Relaxed structures: Zn3Al2S5Se

Biaxial strain was applied to Zn3Al2S5Se in the (0001) plane. Positive strain is tensile. Indices refer to the conventional cell of the ordered crystal (R3). The atoms and the rest of the lattice relaxed, so that the only stress is the imposed one.

Zn3Al2S5Se (R3), relaxed in HSE06 (VASP):
{"group": "R3", "cell": {"a": 6.675, "c": 18.401}, "sites": [["Al", "3a", 0, 0, 0.4968], ["Al", "3a", 0, 0, 0.8347], ["S", "3a", 0, 0, 0.3723], ["S", "3a", 0, 0, 0.7108], ["S", "9b", 0.0026, 0.3624, 0.2057], ["Se", "3a", 0, 0, 0.057], ["Zn", "9b", 0.0167, 0.3436, 0.6668]]}

Zn3Al2S5Se (R3), relaxed in PBEsol (GPAW):
{"group": "R3", "cell": {"a": 6.582, "c": 18.255}, "sites": [["Al", "3a", 0, 0, 0.1646], ["Al", "3a", 0, 0, 0.5024], ["S", "3a", 0, 0, 0.2902], ["S", "3a", 0, 0, 0.6282], ["S", "9b", 0.014, 0.3359, 0.1275], ["Se", "3a", 0, 0, 0.9418], ["Zn", "9b", 0.0059, 0.3231, 0.0003]]}

Zn3Al2S5Se (R3), +1% biaxial strain in the (0001) plane, relaxed in HSE06 (VASP):
{"group": "R3", "cell": {"a": 6.74, "c": 18.305}, "sites": [["Al", "3a", 0, 0, 0.1653], ["Al", "3a", 0, 0, 0.5034], ["S", "3a", 0, 0, 0.2897], ["S", "3a", 0, 0, 0.6286], ["S", "9b", 0.0347, 0.3359, 0.1277], ["Se", "3a", 0, 0, 0.9429], ["Zn", "9b", 0.0068, 0.3227, 0.9992]]}

Zn3Al2S5Se (R3), +1% biaxial strain in the (0001) plane, relaxed in PBEsol (GPAW):
{"group": "R3", "cell": {"a": 6.648, "c": 18.16}, "sites": [["Al", "3a", 0, 0, 0.4974], ["Al", "3a", 0, 0, 0.8355], ["S", "3a", 0, 0, 0.3709], ["S", "3a", 0, 0, 0.7093], ["S", "9b", 0.0026, 0.3528, 0.2056], ["Se", "3a", 0, 0, 0.0582], ["Zn", "9b", 0.0165, 0.3437, 0.667]]}

Zn3Al2S5Se (R3), +1% biaxial strain in the (0001) plane, relaxed in r2SCAN (VASP):
{"group": "R3", "cell": {"a": 6.697, "c": 18.269}, "sites": [["Al", "3a", 0, 0, 0.4968], ["Al", "3a", 0, 0, 0.8349], ["S", "3a", 0, 0, 0.3713], ["S", "3a", 0, 0, 0.7101], ["S", "9b", 0.0026, 0.3634, 0.2059], ["Se", "3a", 0, 0, 0.0569], ["Zn", "9b", 0.0168, 0.3435, 0.6672]]}

Zn3Al2S5Se (R3), +2% biaxial strain in the (0001) plane, relaxed in HSE06 (VASP):
{"group": "R3", "cell": {"a": 6.807, "c": 18.207}, "sites": [["Al", "3a", 0, 0, 0.4963], ["Al", "3a", 0, 0, 0.8347], ["S", "3a", 0, 0, 0.3705], ["S", "3a", 0, 0, 0.7097], ["S", "9b", 0.0026, 0.374, 0.2056], ["Se", "3a", 0, 0, 0.0571], ["Zn", "9b", 0.0182, 0.3443, 0.668]]}

Zn3Al2S5Se (R3), +2% biaxial strain in the (0001) plane, relaxed in PBEsol (GPAW):
{"group": "R3", "cell": {"a": 6.713, "c": 18.067}, "sites": [["Al", "3a", 0, 0, 0.4971], ["Al", "3a", 0, 0, 0.8355], ["S", "3a", 0, 0, 0.3699], ["S", "3a", 0, 0, 0.7088], ["S", "9b", 0.0026, 0.3586, 0.2055], ["Se", "3a", 0, 0, 0.0582], ["Zn", "9b", 0.0171, 0.3439, 0.6677]]}

Zn3Al2S5Se (R3), +2% biaxial strain in the (0001) plane, relaxed in r2SCAN (VASP):
{"group": "R3", "cell": {"a": 6.764, "c": 18.178}, "sites": [["Al", "3a", 0, 0, 0.1651], ["Al", "3a", 0, 0, 0.5035], ["S", "3a", 0, 0, 0.2903], ["S", "3a", 0, 0, 0.6296], ["S", "9b", 0.0361, 0.336, 0.1275], ["Se", "3a", 0, 0, 0.943], ["Zn", "9b", 0.0073, 0.3228, 0.9989]]}

Zn3Al2S5Se (R3), +3% biaxial strain in the (0001) plane, relaxed in HSE06 (VASP):
{"group": "R3", "cell": {"a": 6.874, "c": 18.109}, "sites": [["Al", "3a", 0, 0, 0.1653], ["Al", "3a", 0, 0, 0.504], ["S", "3a", 0, 0, 0.2908], ["S", "3a", 0, 0, 0.6303], ["S", "9b", 0.0466, 0.3359, 0.1278], ["Se", "3a", 0, 0, 0.9427], ["Zn", "9b", 0.0076, 0.322, 0.9981]]}

Zn3Al2S5Se (R3), +3% biaxial strain in the (0001) plane, relaxed in PBEsol (GPAW):
{"group": "R3", "cell": {"a": 6.779, "c": 17.97}, "sites": [["Al", "3a", 0, 0, 0.1644], ["Al", "3a", 0, 0, 0.5031], ["S", "3a", 0, 0, 0.2917], ["S", "3a", 0, 0, 0.631], ["S", "9b", 0.0309, 0.336, 0.1279], ["Se", "3a", 0, 0, 0.9418], ["Zn", "9b", 0.0068, 0.3225, 0.9983]]}

Zn3Al2S5Se (R3), +3% biaxial strain in the (0001) plane, relaxed in r2SCAN (VASP):
{"group": "R3", "cell": {"a": 6.83, "c": 18.088}, "sites": [["Al", "3a", 0, 0, 0.1651], ["Al", "3a", 0, 0, 0.5036], ["S", "3a", 0, 0, 0.2908], ["S", "3a", 0, 0, 0.6304], ["S", "9b", 0.0418, 0.336, 0.1276], ["Se", "3a", 0, 0, 0.9431], ["Zn", "9b", 0.0072, 0.3227, 0.9984]]}

Zn3Al2S5Se (R3), +3% biaxial strain in the (0001) plane, other dimensions held, relaxed in HSE06 (VASP):
{"group": "R3", "cell": {"a": 6.874, "c": 18.398}, "sites": [["Al", "3a", 0, 0, 0.1654], ["Al", "3a", 0, 0, 0.5041], ["S", "3a", 0, 0, 0.2897], ["S", "3a", 0, 0, 0.6292], ["S", "9b", 0.0478, 0.3362, 0.1273], ["Se", "3a", 0, 0, 0.9445], ["Zn", "9b", 0.0084, 0.3231, 0.9987]]}

Zn3Al2S5Se (R3), +3% biaxial strain in the (0001) plane, other dimensions held, relaxed in PBEsol (GPAW):
{"group": "R3", "cell": {"a": 6.779, "c": 18.254}, "sites": [["Al", "3a", 0, 0, 0.1647], ["Al", "3a", 0, 0, 0.5034], ["S", "3a", 0, 0, 0.2907], ["S", "3a", 0, 0, 0.63], ["S", "9b", 0.0324, 0.3362, 0.1273], ["Se", "3a", 0, 0, 0.9433], ["Zn", "9b", 0.0075, 0.3234, 0.999]]}

Zn3Al2S5Se (R3), +3% biaxial strain in the (0001) plane, other dimensions held, relaxed in r2SCAN (VASP):
{"group": "R3", "cell": {"a": 6.83, "c": 18.367}, "sites": [["Al", "3a", 0, 0, 0.1651], ["Al", "3a", 0, 0, 0.5038], ["S", "3a", 0, 0, 0.2898], ["S", "3a", 0, 0, 0.6294], ["S", "9b", 0.0429, 0.3363, 0.1271], ["Se", "3a", 0, 0, 0.9447], ["Zn", "9b", 0.0082, 0.3239, 0.9989]]}
